Relaxed structures from a DFT study of these cases:
- an O vacancy with added N near the interface of amorphous HfO2 on amorphous In2O3
- an O vacancy near the interface of amorphous HfO2 on amorphous In2O3

They can include metastable forms and reference structures, such as a clean host or a free molecule. Learned potentials proposed many of the starting structures, and made any amorphous part.

A periodic cell (Hf40In52NO157, charge +3, net moment 2 μB), relaxed in r2SCAN:
250
Lattice="11 0 0 0 11 0 0 0 26.2338" pbc="T T T"
O 7.775 3.73 0.007
O 9.537 7.157 0.24
Hf 7.715 8.156 0.19
Hf 5.733 5.408 0.332
O 5.832 9.451 0.276
O 0.003 4.607 0.446
In 1.871 5.686 0.456
O 4.005 6.367 0.494
In 9.809 0.255 0.629
O 1.034 0.848 0.589
O 7.708 0.931 0.745
O 2.713 3.685 1.008
O 2.766 9.675 1.101
In 4.254 8.251 1.291
In 5.71 0.334 1.394
In 0.753 2.918 1.42
O 3.762 1.274 1.601
O 6.63 7.11 1.632
O 8.685 9.369 1.634
In 10.758 8.289 1.842
O 9.883 2.021 1.918
O 1.557 7.187 2.021
In 7.891 2.871 2.054
O 5.627 4.554 2.132
In 2.102 0.141 2.442
O 6.091 1.984 2.675
In 4.197 3.053 2.701
O 0.99 4.722 2.984
O 0.224 10.105 3.054
O 5.632 10.15 3.232
O 1.333 1.932 3.32
O 8.203 4.668 3.254
O 4.326 7.416 3.317
In 7.492 9.161 3.271
In 6.316 6.007 3.473
In 10.147 5.32 3.658
In 2.39 6.371 3.726
O 10.022 7.422 3.717
In 10.269 1.444 3.936
O 8.238 1.949 4.113
O 3.506 4.487 4.189
O 7.085 7.614 4.51
O 2.702 10.487 4.463
In 6.353 0.897 4.574
O 4.352 1.971 4.665
In 1.579 3.566 4.687
In 4.285 8.981 4.774
O 10.402 3.416 4.923
O 7.921 10.358 4.926
In 0.818 9.499 4.996
O 2.281 7.96 5.209
In 8.169 3.69 5.336
O 6.335 5.022 5.424
In 8.898 7.526 5.567
O 10.726 0.404 5.669
O 1.3 5.533 5.66
In 4.77 3.654 5.853
O 9.226 5.513 5.857
In 3.238 0.79 6.064
O 5.129 10.606 6.117
O 6.687 2.406 6.236
O 1.893 2.493 6.439
O 10.38 8.806 6.47
O 4.628 7.814 6.599
In 9.021 10.504 6.629
In 2.65 6.683 6.946
In 10.804 4.841 7.034
In 6.011 6.246 7.2
O 7.655 7.762 7.234
O 4.139 5.101 7.298
In 0.352 1.505 7.442
O 4.2 2.19 7.538
O 1.887 10.719 7.489
O 9.857 3.044 7.696
In 5.789 9.224 7.775
In 6.066 1.337 7.891
O 7.422 10.693 8.026
O 1.517 4.912 8.277
O 10.143 0.043 8.411
O 1.593 7.638 8.502
In 0.335 9.257 8.517
In 2.968 3.523 8.573
O 7.228 5.028 8.611
O 4.777 10.767 8.944
O 9.959 5.671 9.018
O 5.965 7.562 9.086
In 8.251 7.034 9.155
O 1.508 1.952 9.285
In 2.793 0.204 9.351
In 8.94 3.736 9.404
O 9.553 8.729 9.646
O 6.516 2.209 9.738
In 0.966 6.099 9.861
In 8.523 10.619 9.939
In 6 4.301 10.17
O 3.989 4.099 10.253
O 1.212 10.239 10.465
O 9.244 1.592 10.579
In 5.506 0.633 10.832
O 6.68 9.893 10.835
In 0.324 1.304 10.896
O 10.698 3.643 11.078
In 5.688 7.935 11.136
O 3.519 0.947 11.232
O 7.912 4.165 11.219
O 7.921 7.251 11.246
O 3.565 7.549 11.191
O 0.478 7.37 11.417
O 1.759 5.1 11.571
O 5.784 5.806 11.685
In 9.659 8.268 11.871
In 1.999 8.752 11.878
In 3.728 5.506 11.993
O 8.997 10.284 12.098
N 10.296 3.873 12.239
In 8.047 2.383 12.283
O 6.511 1.069 12.557
O 1.036 1.618 12.828
In 7.7 5.764 12.777
In 3.12 2.186 12.872
In 0.394 5.698 13.029
O 4.408 3.725 13.117
O 5.789 8.59 13.167
In 7.093 10.166 13.245
O 9.554 6.712 13.404
O 0.162 9.072 13.392
O 3.115 9.157 13.547
In 10.116 10.823 13.807
O 9.334 1.765 13.862
O 7.207 3.533 13.989
O 1.442 4.118 14.229
O 4.013 6.14 14.176
O 3.646 1.083 14.557
O 6.776 6.008 14.611
Hf 0.208 2.652 14.666
O 8.752 9.369 14.706
Hf 5.379 4.369 14.795
O 0.843 6.582 14.848
Hf 4.499 8.172 14.757
In 2.241 10.523 14.813
O 6.934 0.417 15.118
O 0.482 0.573 15.21
Hf 10.516 8.075 15.252
Hf 7.947 2.315 15.525
O 9.711 3.741 15.513
Hf 2.467 5.577 15.578
O 6.199 8.492 15.799
O 1.241 8.95 15.774
O 3.569 3.899 15.901
O 3.885 9.841 16.053
Hf 4.914 0.704 16.171
O 5.917 2.702 16.158
O 9.248 6.619 16.274
O 3.363 7.262 16.353
O 9.159 0.935 16.473
Hf 7.152 6.899 16.456
Hf 8.053 10.183 16.54
O 0.897 2.494 16.589
O 5.676 5.427 16.711
O 10.068 9.523 16.927
Hf 9.425 4.801 17.229
Hf 0.082 0.79 17.447
O 8.052 3.315 17.361
O 1.735 5.112 17.375
Hf 2.286 8.583 17.442
O 6.23 10.802 17.463
O 3.651 1.245 17.593
Hf 2.577 3.179 17.671
O 7.851 8.448 17.742
O 1.527 10.469 17.931
Hf 6.259 4.057 17.988
O 0.633 7.549 18.081
O 7.677 5.666 18.218
O 4.412 3.506 18.534
O 10.6 4.508 18.754
Hf 9.923 8.685 18.826
O 8.453 10.487 18.786
O 1.486 1.749 18.937
O 10.057 1.631 19.026
Hf 6.551 9.756 19.136
O 3.226 9.14 19.198
O 5.848 7.909 19.349
Hf 2.935 0.233 19.392
Hf 1.188 5.888 19.362
O 3.111 6.391 19.495
O 2.136 3.965 19.634
O 9.045 7.261 19.893
O 4.979 10.827 19.903
Hf 0.225 2.995 20.133
O 6.149 4.519 20.054
Hf 7.151 6.455 20.197
O 10.477 9.98 20.239
Hf 8.928 0.666 20.438
Hf 4.106 3.727 20.52
Hf 4.03 7.727 20.491
O 7.201 1.863 20.599
O 0.486 7.498 20.601
O 3.661 1.774 20.784
O 7.193 10.297 21.054
O 0.277 4.967 21.16
O 1.92 10.817 21.194
O 9.576 2.543 21.348
O 8.432 5.189 21.276
O 5.479 6.689 21.461
Hf 5.628 0.847 21.553
Hf 0.845 9.159 21.714
Hf 7.456 3.551 21.841
Hf 9.896 6.584 21.829
O 1.082 2.526 21.985
O 3.196 4.774 21.965
O 7.797 7.638 21.99
O 2.778 8.137 22.004
O 5.372 2.914 22.145
O 9.318 0.18 22.384
O 10.015 8.576 22.621
O 4.25 10.978 22.727
Hf 2.457 1.116 22.823
Hf 8.056 9.601 22.881
Hf 1.316 4.488 23.003
O 6.452 4.843 23.189
O 0.686 6.519 23.16
Hf 10.222 1.843 23.302
Hf 6.448 6.864 23.347
O 6.781 0.392 23.523
O 8.203 2.847 23.538
Hf 4.437 4.444 23.61
O 6.16 8.896 23.62
O 0.8 0.653 23.826
O 2.992 2.865 23.808
O 1.166 9.094 23.796
O 9.264 6.316 23.884
O 4.526 6.495 23.884
O 10.762 3.715 24.014
Hf 2.619 7.361 23.957
O 2.496 5.266 24.507
Hf 5.018 10.344 24.522
Hf 10.483 7.914 24.661
O 8.594 9.048 24.788
O 3.125 0.464 24.864
O 3.531 8.936 24.919
O 9.343 1.193 25.043
Hf 7.41 1.819 25.1
In 9.42 4.815 25.357
O 6.892 6.6 25.367
O 5.007 3.877 25.484
Hf 1.772 10.118 25.547
O 5.476 1.133 25.603
O 1.296 7.415 25.584
In 3.548 2.266 25.873
O 10.872 9.517 26.227

A periodic cell (Hf40In52NO157, charge +4, net moment 1 μB), relaxed in r2SCAN:
250
Lattice="11 0 0 0 11 0 0 0 26.2338" pbc="T T T"
O 7.677 3.767 0.043
Hf 7.703 8.224 0.185
O 5.892 9.515 0.164
Hf 5.679 5.443 0.38
In 1.896 5.698 0.448
O 9.519 7.206 0.383
In 9.769 0.27 0.509
O 1.117 0.822 0.634
O 10.747 4.675 0.588
O 3.985 6.463 0.584
O 7.652 1.005 0.685
O 2.554 3.725 1.026
O 2.753 9.582 1.216
In 5.734 0.354 1.4
In 4.457 8.336 1.478
O 8.656 9.551 1.545
O 3.785 1.338 1.638
In 0.675 2.933 1.608
O 6.587 7.229 1.679
O 9.856 1.907 1.826
In 10.759 8.553 1.909
In 7.92 2.913 2.051
O 5.603 4.57 2.176
O 1.115 6.885 2.156
In 10.039 5.711 2.381
In 2.174 0.173 2.525
O 6.178 1.926 2.741
In 4.239 3.04 2.787
O 5.526 9.825 2.923
O 8.241 4.824 3.132
O 0.505 4.478 3.199
In 7.537 9.13 3.229
O 0.282 10.149 3.207
O 1.188 1.852 3.438
O 4.264 7.266 3.394
O 9.576 7.56 3.408
In 6.245 6.1 3.516
In 10.141 0.981 3.781
In 2.279 6.324 3.821
O 8.472 2.192 4.035
O 3.303 4.385 4.153
O 2.884 10.568 4.476
O 6.977 7.736 4.61
O 8.193 10.601 4.599
In 6.545 1.063 4.682
O 4.482 1.975 4.697
In 1.36 3.499 4.829
In 4.4 8.949 4.764
In 8.395 3.913 5.191
O 2.343 8.036 5.155
In 1.077 9.752 5.302
O 6.196 5.128 5.403
In 8.94 7.583 5.443
O 10.723 0.462 5.694
O 1.404 5.599 5.722
In 4.704 3.696 5.816
O 5.354 10.568 5.923
O 10.455 3.349 5.953
O 6.908 2.636 6.084
In 3.505 0.763 6.212
O 8.927 5.68 6.161
O 10.503 8.758 6.373
O 2.097 2.422 6.496
In 9.021 10.458 6.6
O 4.692 7.885 6.672
In 2.744 6.887 6.908
In 10.79 5.178 6.993
O 7.901 8.64 7.106
In 5.882 6.113 7.233
In 0.17 1.797 7.343
O 3.975 5.131 7.277
O 2.006 10.504 7.316
O 4.549 2.311 7.561
In 5.925 9.464 7.761
O 7.513 0.228 7.948
In 6.635 2.137 8.045
O 10.255 0.073 8.297
In 2.977 3.482 8.441
O 1.185 4.529 8.437
O 1.508 7.46 8.441
In 0.433 9.259 8.457
O 6.894 4.383 8.562
O 9.732 2.833 8.698
O 9.84 6.123 8.712
O 6.256 7.322 8.831
In 8.34 7.583 8.898
O 4.587 10.673 8.858
O 1.57 1.913 9.157
In 2.668 0.159 9.382
In 8.811 4.491 9.556
O 9.67 8.948 9.693
In 0.888 5.973 9.843
In 8.66 10.838 9.787
O 6.766 9.61 10.064
O 6.621 1.935 10.162
O 3.906 3.943 10.256
O 1.328 9.915 10.327
In 0.043 2.62 10.37
In 5.905 4 10.419
In 5.51 0.187 10.721
In 5.868 7.796 10.95
O 10.434 4.548 10.952
O 8.017 7.005 11.005
O 3.776 7.443 10.97
O 9.609 1.233 11.159
O 3.557 0.639 11.302
O 7.836 4.015 11.427
O 0.451 7.314 11.359
O 1.864 5.195 11.612
In 2.152 8.535 11.605
O 5.815 5.744 11.655
In 9.605 8.183 11.731
In 3.786 5.467 11.954
O 8.573 9.975 12.125
O 1.326 2.593 12.208
In 7.789 2.114 12.268
O 6.358 0.64 12.592
In 0.168 5.542 12.724
In 10.225 0.01 12.834
In 3.422 1.99 12.821
In 7.665 5.693 12.751
O 5.772 8.484 13.034
O 4.54 3.658 13.072
N 0.767 3.309 13.178
O 10.93 9.055 13.279
O 9.475 6.662 13.352
O 2.995 8.859 13.463
In 7.107 9.942 13.641
O 9.179 1.671 13.852
O 0.768 0.678 14.015
O 7.104 3.385 14.044
O 1.615 3.41 14.226
O 4.015 6.011 14.163
O 3.708 0.88 14.533
O 6.818 5.924 14.619
O 0.798 6.282 14.608
Hf 4.455 8.013 14.628
In 2.176 10.343 14.631
Hf 5.361 4.322 14.829
Hf 10.448 7.931 14.941
Hf 10.894 2.233 15.02
O 8.684 9.106 15.025
O 7.024 0.427 15.29
Hf 7.88 2.31 15.541
O 9.708 3.76 15.575
Hf 2.408 5.537 15.573
O 6.074 8.399 15.718
O 1.031 8.915 15.732
O 3.515 3.856 15.894
O 3.728 9.725 16.013
Hf 4.872 0.633 16.209
O 5.85 2.651 16.226
O 9.53 1.072 16.318
O 9.285 6.6 16.284
O 3.266 7.171 16.285
Hf 7.188 6.95 16.427
O 1.03 1.988 16.631
O 5.68 5.445 16.705
Hf 8.2 10.248 16.691
Hf 9.386 4.81 17.283
O 1.643 4.965 17.33
Hf 2.344 8.661 17.335
O 10.128 9.811 17.337
O 8.007 3.299 17.391
O 6.082 10.565 17.401
O 3.657 1.197 17.653
Hf 2.564 3.075 17.684
Hf 0.005 0.646 17.841
O 7.906 8.514 17.783
Hf 6.222 4.076 17.998
O 1.614 10.441 18.002
O 0.764 7.485 18.071
O 7.658 5.694 18.219
O 4.369 3.503 18.535
O 8.194 10.896 18.736
O 10.579 4.536 18.805
Hf 10.147 8.523 18.915
O 1.453 1.687 19.112
O 9.98 1.767 19.145
O 3.273 9.055 19.16
Hf 6.522 9.77 19.151
Hf 1.231 5.852 19.349
O 5.861 7.892 19.378
Hf 2.956 0.19 19.458
O 2.108 3.928 19.631
O 3.18 6.243 19.579
O 9.041 7.234 19.934
O 4.968 10.817 19.956
O 6.113 4.544 20.061
Hf 0.206 3.037 20.22
Hf 7.137 6.46 20.214
O 10.462 10.032 20.162
Hf 8.82 0.751 20.488
Hf 4.082 3.772 20.532
Hf 4.03 7.685 20.5
O 0.463 7.551 20.551
O 7.149 1.939 20.69
O 3.678 1.798 20.808
O 7.197 10.322 21.078
O 0.293 5.006 21.196
O 1.927 10.798 21.243
O 8.409 5.203 21.329
O 9.531 2.6 21.446
O 5.48 6.69 21.503
Hf 5.593 0.884 21.6
Hf 0.86 9.171 21.773
Hf 7.432 3.599 21.934
Hf 9.881 6.599 21.855
O 1.07 2.55 22.034
O 3.167 4.778 22.011
O 7.798 7.648 22.025
O 2.752 8.128 22.005
O 5.337 2.97 22.212
O 9.32 0.189 22.389
O 10.018 8.582 22.629
O 4.222 0 22.752
Hf 2.445 1.132 22.875
Hf 8.064 9.61 22.878
Hf 1.318 4.508 23.046
O 0.677 6.552 23.188
Hf 10.223 1.847 23.322
O 6.436 4.878 23.276
Hf 6.425 6.906 23.388
O 6.757 0.472 23.518
O 6.168 8.946 23.608
O 8.244 3.019 23.661
Hf 4.421 4.457 23.651
O 0.775 0.653 23.827
O 1.159 9.092 23.843
O 2.953 2.889 23.859
O 9.268 6.315 23.926
O 4.503 6.521 23.909
Hf 2.62 7.395 23.988
O 10.826 3.689 24.116
O 2.475 5.301 24.553
Hf 5.008 10.37 24.552
Hf 10.491 7.899 24.704
O 8.624 9.036 24.788
O 3.098 0.469 24.895
O 3.532 8.966 24.928
O 9.268 1.188 24.985
Hf 7.327 1.855 25.105
In 9.296 4.681 25.234
O 6.859 6.638 25.414
O 5.404 1.188 25.606
O 4.905 3.933 25.556
O 1.302 7.43 25.646
Hf 1.819 10.098 25.651
In 3.441 2.285 25.929
O 10.88 9.538 26.224

A periodic cell (Hf40In52NO157, charge +3, net moment 2 μB), relaxed in r2SCAN:
250
Lattice="11 0 0 0 11 0 0 0 26.2338" pbc="T T T"
O 7.673 3.702 0.001
Hf 7.684 8.2 0.201
O 5.852 9.482 0.178
Hf 5.628 5.44 0.357
In 1.86 5.657 0.428
O 9.497 7.183 0.421
In 9.742 0.239 0.515
O 10.73 4.64 0.522
O 1.073 0.806 0.594
O 3.938 6.443 0.587
O 7.64 0.945 0.656
O 2.547 3.679 1.001
O 2.723 9.551 1.198
In 5.712 0.316 1.383
In 0.644 2.882 1.533
In 4.433 8.312 1.477
O 3.751 1.291 1.61
O 8.62 9.514 1.579
O 6.541 7.201 1.669
O 9.823 1.875 1.849
In 10.733 8.517 1.896
In 7.884 2.884 2.015
O 5.582 4.55 2.145
O 1.107 6.862 2.135
In 10.01 5.675 2.333
In 2.126 0.141 2.479
O 6.129 1.913 2.683
In 4.192 3.031 2.726
O 5.529 9.828 2.974
O 0.482 4.422 3.079
O 8.229 4.773 3.094
O 0.24 10.131 3.175
In 7.54 9.1 3.292
O 1.18 1.819 3.401
O 4.246 7.269 3.391
O 9.606 7.507 3.429
In 6.271 6.048 3.49
In 10.138 1.055 3.838
In 2.268 6.323 3.797
O 8.357 2.127 4.015
O 3.299 4.399 4.109
O 2.816 10.527 4.451
In 6.491 1.037 4.637
O 4.458 1.999 4.646
O 7.022 7.64 4.608
In 1.327 3.514 4.733
O 8.09 10.547 4.716
In 4.338 8.949 4.752
In 8.316 3.828 5.208
O 2.311 7.992 5.186
In 0.994 9.654 5.221
O 6.293 5.072 5.389
In 8.997 7.426 5.468
O 1.282 5.559 5.628
O 10.669 0.322 5.682
O 10.407 3.148 5.759
In 4.724 3.731 5.77
O 5.264 10.629 5.965
In 3.37 0.823 6.097
O 6.872 2.498 6.199
O 9.01 5.526 6.154
O 2.016 2.481 6.419
O 10.483 8.712 6.4
O 4.661 7.904 6.622
In 8.966 10.298 6.663
In 2.626 6.727 6.917
In 10.769 4.859 7.031
O 7.869 8.337 7.107
O 4.1 5.186 7.191
In 5.957 6.299 7.186
In 0.236 1.65 7.272
O 4.378 2.332 7.447
O 1.95 10.691 7.36
In 5.814 9.423 7.722
In 6.252 1.594 7.947
O 7.462 10.887 8.088
O 10.181 0.09 8.333
O 1.505 4.919 8.258
O 1.596 7.632 8.444
O 10.168 3.184 8.477
In 3.023 3.565 8.461
In 0.437 9.333 8.472
O 7.165 5.197 8.64
O 9.925 6.125 8.737
O 4.744 10.928 8.856
In 8.261 7.437 9
O 6.09 7.71 8.959
O 1.626 2.008 9.134
In 2.737 0.238 9.393
In 8.949 4.433 9.57
In 0.827 6.127 9.724
O 9.685 8.884 9.726
O 6.494 2.283 9.874
In 8.662 10.773 10.011
O 4.027 4.344 10.069
In 6.022 4.338 10.223
O 1.466 9.895 10.279
In 0.117 2.565 10.403
In 5.458 0.65 10.808
O 9.31 1.607 10.821
O 6.669 9.932 10.773
O 10.636 4.514 10.975
O 8.031 7.242 11.138
O 3.663 7.475 11.147
In 5.759 7.969 11.069
O 3.503 1.089 11.234
O 7.892 4.216 11.364
O 0.69 7.084 11.493
O 5.843 5.905 11.675
In 9.787 8.19 11.791
In 2.083 8.651 11.803
O 2.12 4.328 11.959
In 3.796 5.515 11.954
O 8.872 10.142 12.211
In 7.992 2.367 12.299
O 0.853 0.523 12.427
N 0.92 1.756 12.493
O 6.435 1.073 12.572
In 3.145 2.47 12.798
In 0.436 5.316 12.816
In 7.71 5.843 12.769
O 4.705 3.744 13.053
O 5.815 8.548 13.161
In 7.014 10.189 13.23
O 9.645 6.564 13.34
O 0.136 8.973 13.268
O 3.105 9.064 13.526
In 10.048 10.735 13.819
O 9.343 1.788 13.865
O 7.25 3.532 14.054
O 4.068 6.084 14.191
O 1.267 3.961 14.367
O 3.561 1.123 14.463
O 1.01 6.49 14.512
O 6.858 6.025 14.641
Hf 4.499 8.106 14.731
In 2.209 10.473 14.711
Hf 5.442 4.385 14.796
Hf 0.051 2.577 14.913
O 8.91 9.259 14.942
Hf 10.554 7.797 14.981
O 6.999 0.401 15.123
O 0.499 0.533 15.127
Hf 2.466 5.528 15.539
Hf 7.903 2.326 15.558
O 9.617 3.768 15.618
O 1.059 8.88 15.743
O 3.56 3.86 15.864
O 6.125 8.432 15.85
O 3.799 9.826 15.997
Hf 4.857 0.718 16.105
O 5.887 2.687 16.173
O 9.324 6.59 16.299
O 3.309 7.24 16.306
O 9.244 1.034 16.43
Hf 7.189 6.936 16.476
Hf 8.139 10.259 16.631
O 0.843 2.446 16.727
O 5.694 5.458 16.723
Hf 9.367 4.797 17.33
Hf 2.289 8.631 17.34
O 10.122 9.858 17.335
O 1.751 5.101 17.367
O 6.117 10.711 17.366
O 7.993 3.292 17.453
Hf 0.049 0.708 17.575
O 3.649 1.26 17.562
Hf 2.571 3.145 17.667
O 7.953 8.496 17.775
O 1.649 10.502 17.868
Hf 6.221 4.081 18.012
O 0.712 7.529 18.111
O 7.662 5.691 18.255
O 4.389 3.503 18.555
O 10.61 4.514 18.796
O 8.194 10.77 18.776
Hf 10.055 8.576 18.891
O 1.492 1.698 19.027
O 10.048 1.63 19.093
Hf 6.475 9.784 19.101
O 3.228 9.076 19.164
Hf 2.932 0.208 19.39
Hf 1.229 5.865 19.361
O 5.853 7.889 19.358
O 2.113 3.934 19.637
O 3.17 6.263 19.612
O 9.034 7.219 19.944
O 4.947 10.856 19.894
O 6.115 4.54 20.089
Hf 0.219 2.983 20.158
Hf 7.125 6.47 20.236
O 10.412 9.962 20.261
Hf 8.849 0.687 20.445
Hf 4.075 3.751 20.535
Hf 4.019 7.715 20.502
O 0.463 7.519 20.591
O 7.157 1.894 20.666
O 3.653 1.784 20.814
O 7.131 10.274 21.075
O 0.281 4.972 21.19
O 1.917 10.778 21.187
O 8.412 5.178 21.318
O 9.545 2.553 21.384
O 5.462 6.715 21.515
Hf 5.592 0.855 21.568
Hf 9.883 6.571 21.84
Hf 0.828 9.159 21.759
Hf 7.427 3.567 21.887
O 1.071 2.519 21.993
O 3.17 4.766 22.014
O 7.787 7.617 22.032
O 2.749 8.117 22.02
O 5.341 2.931 22.201
O 9.269 0.167 22.389
O 10 8.552 22.654
O 4.221 10.957 22.723
Hf 2.445 1.098 22.817
Hf 8.034 9.582 22.867
Hf 1.308 4.472 23.016
O 0.661 6.508 23.195
Hf 10.22 1.806 23.276
O 6.429 4.849 23.25
Hf 6.418 6.873 23.395
O 6.746 0.424 23.516
O 8.236 2.974 23.617
Hf 4.417 4.42 23.642
O 6.148 8.907 23.621
O 0.767 0.595 23.751
O 2.952 2.847 23.83
O 1.139 9.048 23.842
O 9.248 6.284 23.929
O 4.501 6.476 23.942
Hf 2.602 7.353 23.977
O 10.821 3.639 24.078
O 2.459 5.258 24.544
Hf 4.986 10.34 24.532
Hf 10.469 7.865 24.695
O 8.591 9.001 24.795
O 3.075 0.43 24.866
O 3.513 8.93 24.918
O 9.286 1.182 24.98
Hf 7.329 1.807 25.073
In 9.274 4.612 25.176
O 6.854 6.606 25.422
O 4.889 3.902 25.549
O 5.391 1.155 25.587
O 1.28 7.4 25.639
Hf 1.796 10.056 25.615
In 3.434 2.244 25.894
O 10.855 9.511 26.217

A periodic cell (Hf40In52NO157, charge +1), relaxed in r2SCAN:
250
Lattice="11 0 0 0 11 0 0 0 26.2338" pbc="T T T"
Hf 7.698 8.167 0.231
Hf 5.575 5.469 0.29
O 5.811 9.502 0.256
In 1.81 5.625 0.432
O 9.49 7.17 0.445
O 10.723 4.642 0.487
O 3.863 6.433 0.518
In 9.77 0.259 0.618
O 1.023 0.822 0.576
O 7.658 0.934 0.708
O 2.573 3.669 0.951
O 2.671 9.596 1.172
In 4.312 8.301 1.336
In 5.684 0.364 1.401
In 0.665 2.886 1.469
O 3.714 1.29 1.587
O 6.444 7.213 1.591
O 8.619 9.5 1.597
O 9.836 1.956 1.908
In 10.748 8.52 1.884
In 7.853 2.889 1.982
O 5.526 4.626 2.08
O 1.173 6.953 2.071
In 10.028 5.665 2.347
In 2.094 0.163 2.479
O 6.039 2.041 2.615
In 4.143 3.083 2.689
O 0.663 4.527 2.932
O 8.219 4.777 3.001
O 0.225 10.167 3.117
O 5.631 10.168 3.211
O 1.258 1.899 3.348
O 4.219 7.455 3.319
In 7.557 9.254 3.336
In 6.249 6.095 3.412
O 9.711 7.482 3.448
In 2.278 6.41 3.745
In 10.188 1.42 3.996
O 8.199 2.08 3.976
O 3.359 4.51 4.079
O 7.032 7.679 4.484
O 2.729 10.583 4.495
In 6.342 1.014 4.583
O 4.353 2.046 4.625
In 1.41 3.605 4.654
In 4.284 9.062 4.772
O 7.976 10.568 4.872
In 8.213 3.824 5.134
In 0.859 9.637 5.116
O 2.264 8.051 5.169
O 10.367 3.195 5.301
O 6.295 5.118 5.295
In 8.946 7.427 5.449
O 1.268 5.624 5.52
O 10.687 0.371 5.696
In 4.762 3.759 5.774
O 9.003 5.496 5.992
In 3.256 0.908 6.131
O 5.135 10.731 6.104
O 6.741 2.519 6.164
O 1.906 2.576 6.41
O 10.357 8.762 6.367
O 4.612 7.978 6.601
In 8.942 10.363 6.687
In 10.759 4.853 6.855
In 2.628 6.75 6.884
O 4.169 5.266 7.146
In 6.033 6.425 7.095
O 7.657 8.053 7.072
In 0.282 1.625 7.388
O 4.279 2.391 7.443
O 1.896 10.884 7.539
In 5.663 9.462 7.835
In 6.131 1.536 7.901
O 10.033 3.219 8.017
O 1.545 5.069 8.084
O 7.396 10.822 8.097
O 10.119 0.099 8.337
O 1.623 7.777 8.383
In 2.996 3.68 8.474
O 9.871 6.163 8.522
In 0.443 9.439 8.544
O 7.188 5.287 8.609
O 4.699 0.037 8.991
In 8.201 7.39 9.013
O 5.995 7.793 9.05
O 1.584 2.149 9.232
In 8.994 4.326 9.394
In 0.725 6.258 9.544
In 2.706 0.371 9.57
O 6.457 2.361 9.749
O 9.641 8.89 9.671
O 4.069 4.41 10.043
In 8.615 10.827 10.03
In 6.08 4.4 10.184
O 1.425 9.982 10.41
O 10.744 4.652 10.549
O 9.355 1.716 10.617
In 0.258 2.655 10.722
In 5.455 0.897 10.929
O 6.596 10.07 10.879
O 7.978 7.337 11.148
In 5.726 8.026 11.139
O 3.648 7.455 11.217
O 7.974 4.268 11.282
O 3.454 1.185 11.418
O 0.666 7.084 11.414
O 5.836 5.905 11.683
In 9.803 8.207 11.736
O 2.094 4.258 11.913
In 3.789 5.454 11.949
In 2.068 8.616 11.861
O 8.952 10.16 12.156
In 8.385 2.488 12.383
O 6.697 1.263 12.519
In 0.363 5.221 12.67
In 7.712 5.868 12.71
O 0.533 1.991 12.756
N 10.502 3.23 12.849
In 2.958 2.53 13.051
O 4.662 3.699 13.11
In 7.044 10.31 13.145
O 5.862 8.617 13.212
O 0.223 8.953 13.224
O 9.643 6.599 13.27
O 3.143 9.024 13.578
In 10.131 10.648 13.809
O 9.177 1.447 14.106
O 7.328 3.529 14.141
O 4.088 6.057 14.192
O 1.69 3.703 14.509
O 0.96 6.26 14.468
O 3.597 1.066 14.567
O 6.846 6.05 14.581
Hf 0.128 2.531 14.801
Hf 5.513 4.333 14.785
Hf 4.569 8.064 14.755
In 2.262 10.405 14.808
Hf 10.569 7.668 14.935
O 8.973 9.161 14.923
O 0.535 0.473 15.139
O 6.913 0.27 15.151
Hf 2.518 5.437 15.515
Hf 7.928 2.21 15.602
O 9.674 3.626 15.673
O 1.094 8.728 15.708
O 6.187 8.389 15.914
O 3.713 3.87 16.001
Hf 4.917 0.635 16.141
O 3.869 9.749 16.055
O 5.925 2.598 16.21
O 9.365 6.476 16.248
O 3.343 7.179 16.326
Hf 7.249 6.853 16.444
O 9.157 0.905 16.618
Hf 8.16 10.117 16.605
O 5.784 5.401 16.703
O 0.868 2.364 16.766
Hf 9.412 4.693 17.324
O 10.185 9.751 17.278
O 1.748 5.043 17.356
Hf 2.268 8.518 17.351
O 8.025 3.223 17.506
O 6.222 10.69 17.466
Hf 0.061 0.654 17.566
O 3.694 1.189 17.621
Hf 2.6 3.084 17.63
O 8.008 8.37 17.768
O 1.689 10.434 17.807
Hf 6.248 4.011 18
O 0.684 7.464 18.143
O 7.704 5.628 18.261
O 4.426 3.43 18.579
O 10.625 4.436 18.826
Hf 10.012 8.584 18.889
O 8.355 10.466 18.895
O 1.489 1.577 19.081
O 10.049 1.558 19.118
Hf 6.524 9.689 19.139
O 3.19 8.984 19.195
Hf 2.948 0.126 19.362
Hf 1.233 5.792 19.351
O 5.865 7.813 19.369
O 2.131 3.847 19.621
O 3.183 6.18 19.617
O 4.959 10.736 19.924
O 9.064 7.167 19.965
O 6.16 4.466 20.095
Hf 0.244 2.9 20.155
Hf 7.163 6.394 20.218
O 10.511 9.915 20.29
Hf 8.894 0.607 20.479
Hf 4.093 3.678 20.524
Hf 4.034 7.632 20.505
O 0.508 7.429 20.627
O 7.192 1.81 20.654
O 3.686 1.71 20.817
O 7.13 10.229 21.121
O 0.307 4.901 21.203
O 1.973 10.705 21.228
O 8.437 5.128 21.338
O 9.57 2.493 21.406
O 5.489 6.633 21.523
Hf 5.607 0.786 21.555
Hf 0.87 9.082 21.747
Hf 9.919 6.52 21.838
Hf 7.457 3.498 21.868
O 1.086 2.445 22.012
O 3.191 4.715 22.005
O 7.801 7.592 22.03
O 2.804 8.037 22.054
O 5.376 2.872 22.192
O 9.303 0.108 22.419
O 10.026 8.507 22.662
O 4.258 10.913 22.747
Hf 2.473 1.04 22.811
Hf 8.041 9.535 22.894
Hf 1.333 4.425 23.013
O 0.677 6.456 23.204
Hf 10.248 1.754 23.302
O 6.471 4.785 23.253
Hf 6.465 6.814 23.385
O 6.781 0.35 23.55
O 8.262 2.892 23.604
Hf 4.451 4.372 23.615
O 6.155 8.843 23.669
O 0.809 0.55 23.814
O 2.984 2.805 23.811
O 1.168 9.006 23.836
O 9.253 6.255 23.925
O 4.55 6.416 23.987
Hf 2.629 7.304 24.008
O 10.838 3.595 24.081
O 2.476 5.214 24.536
Hf 5.011 10.307 24.552
Hf 10.474 7.839 24.69
O 8.587 8.955 24.807
O 3.112 0.407 24.871
O 9.325 1.134 25.024
O 3.519 8.895 24.966
Hf 7.372 1.756 25.085
In 9.272 4.577 25.149
O 6.905 6.569 25.413
O 4.907 3.87 25.526
O 5.424 1.137 25.584
O 1.259 7.355 25.622
Hf 1.759 10.084 25.564
In 3.473 2.233 25.869
O 7.692 3.644 26.184
O 10.841 9.509 26.198
